Relaxed structures: I-42m Cu2CdSnTe4(001) on F-43m LuNiSb(100)

1 cell of Cu2CdSnTe4(001) on 2 of LuNiSb(100), with [100] along [001]; the film is strained by −0.2% and −0.2% in the plane and +0.4% along its normal. The learned potential PET-MAD placed the film on the substrate, for up to three pairs of terminations. DFT then relaxed up to 6 Å on each side of the interface, with the rest of the substrate held and the rest of the film rigid, and the same atoms of each slab alone.

The interface (4 Cd, 8 Cu, 16 Lu, 16 Ni, 16 Sb, 4 Sn and 16 Te atoms), relaxed in r2SCAN+rVV10:
80
Lattice="4.3831 4.3831 0 -4.3831 4.3831 0 0 0 61.44" pbc="T T F"
Ni 0 6.573 6.725
Sb -0.002 0.011 7.877
Sb -0.003 4.366 7.879
Lu -2.131 2.19 7.954
Lu 2.127 2.19 7.953
Ni -2.193 4.381 9.495
Ni 2.192 4.382 9.495
Sb -2.187 2.188 11.032
Sb 2.185 2.191 11.032
Lu -0.002 4.388 11.025
Lu 0.001 8.76 11.025
Ni 0 2.192 12.573
Ni 0 6.575 12.573
Sb 0 0 14.122
Lu -2.192 2.192 14.122
Lu 2.192 2.192 14.122
Sb 0 4.383 14.122
Ni -2.192 4.383 15.672
Ni 2.192 4.383 15.672
Lu 0 0 17.222
Sb -2.192 2.192 17.222
Sb 2.192 2.192 17.222
Lu 0 4.383 17.222
Ni 0 2.192 18.771
Ni 0 6.575 18.771
Sb 0 0 20.321
Lu -2.192 2.192 20.321
Lu 2.192 2.192 20.321
Sb 0 4.383 20.321
Ni -2.192 4.383 21.871
Ni 2.192 4.383 21.871
Lu 0 0 23.42
Sb -2.192 2.192 23.42
Sb 2.192 2.192 23.42
Lu 0 4.383 23.42
Ni 0 2.192 24.97
Ni 0 6.575 24.97
Sb 0 0.001 26.499
Lu -2.193 2.193 26.53
Lu 2.192 2.191 26.53
Sb -0.002 4.383 26.499
Ni 2.191 4.384 28.046
Ni -2.192 4.384 28.057
Lu 0.01 4.388 29.572
Lu 4.371 4.382 29.572
Sb -2.172 2.196 29.652
Sb 2.17 2.191 29.652
Ni -0.001 2.193 31.076
Cu 0 6.576 31.269
Te -0.102 4.282 32.585
Te -4.277 4.487 32.584
Sn 2.194 4.388 34.303
Cd -2.189 4.389 34.494
Te 2.19 2.243 36.153
Te 2.188 6.535 36.153
Cu -0.004 2.197 37.494
Cu -0.004 6.581 37.49
Te -4.359 4.386 38.832
Te -0.012 4.393 38.831
Sn -2.185 4.385 40.591
Cd 2.197 4.386 40.591
Te -2.196 6.559 42.349
Te -2.194 2.211 42.35
Cu -0.004 2.197 43.688
Cu -0.004 6.581 43.691
Te 0.024 4.386 45.029
Te 4.371 4.393 45.029
Cd -2.186 4.386 46.788
Sn 2.199 4.385 46.788
Te 2.189 2.211 48.547
Te 2.187 6.559 48.546
Cu -0.004 2.197 49.889
Cu -0.004 6.581 49.885
Te 0.005 0.013 51.219
Te -0.006 4.382 51.218
Sn -2.191 4.379 52.957
Cd 2.19 4.38 53.035
Cu 0.003 2.189 54.73
Te -1.962 6.503 54.742
Te 1.967 6.638 54.745

The strained slab of I-42m Cu2CdSnTe4(001) alone (4 Cd, 8 Cu, 4 Sn and 16 Te atoms), relaxed in r2SCAN+rVV10:
32
Lattice="4.3831 4.3831 0 -4.3831 4.3831 0 0 0 35.84" pbc="T T F"
Te -0.063 0.233 6.858
Te 0.066 4.173 6.858
Cu 0.002 6.587 6.867
Cd -2.19 4.388 8.581
Sn 2.194 4.389 8.657
Te 2.197 2.198 10.392
Te 2.182 6.579 10.391
Cu -0.004 2.197 11.724
Cu -0.003 6.58 11.72
Te -4.359 4.386 13.062
Te -0.012 4.393 13.062
Sn -2.184 4.385 14.821
Cd 2.197 4.386 14.821
Te -2.194 2.211 16.58
Te -2.196 6.559 16.579
Cu -0.003 2.197 17.918
Cu -0.004 6.58 17.922
Te 0.024 4.386 19.259
Te 4.371 4.393 19.259
Cd -2.186 4.386 21.018
Sn 2.199 4.385 21.018
Te 2.189 2.211 22.778
Te 2.188 6.559 22.777
Cu -0.004 2.197 24.119
Cu -0.003 6.58 24.115
Te 0.005 0.013 25.449
Te -0.005 4.382 25.448
Sn -2.19 4.379 27.187
Cd 2.19 4.379 27.265
Cu 0.003 2.189 28.961
Te -1.962 6.503 28.972
Te 1.967 6.638 28.975
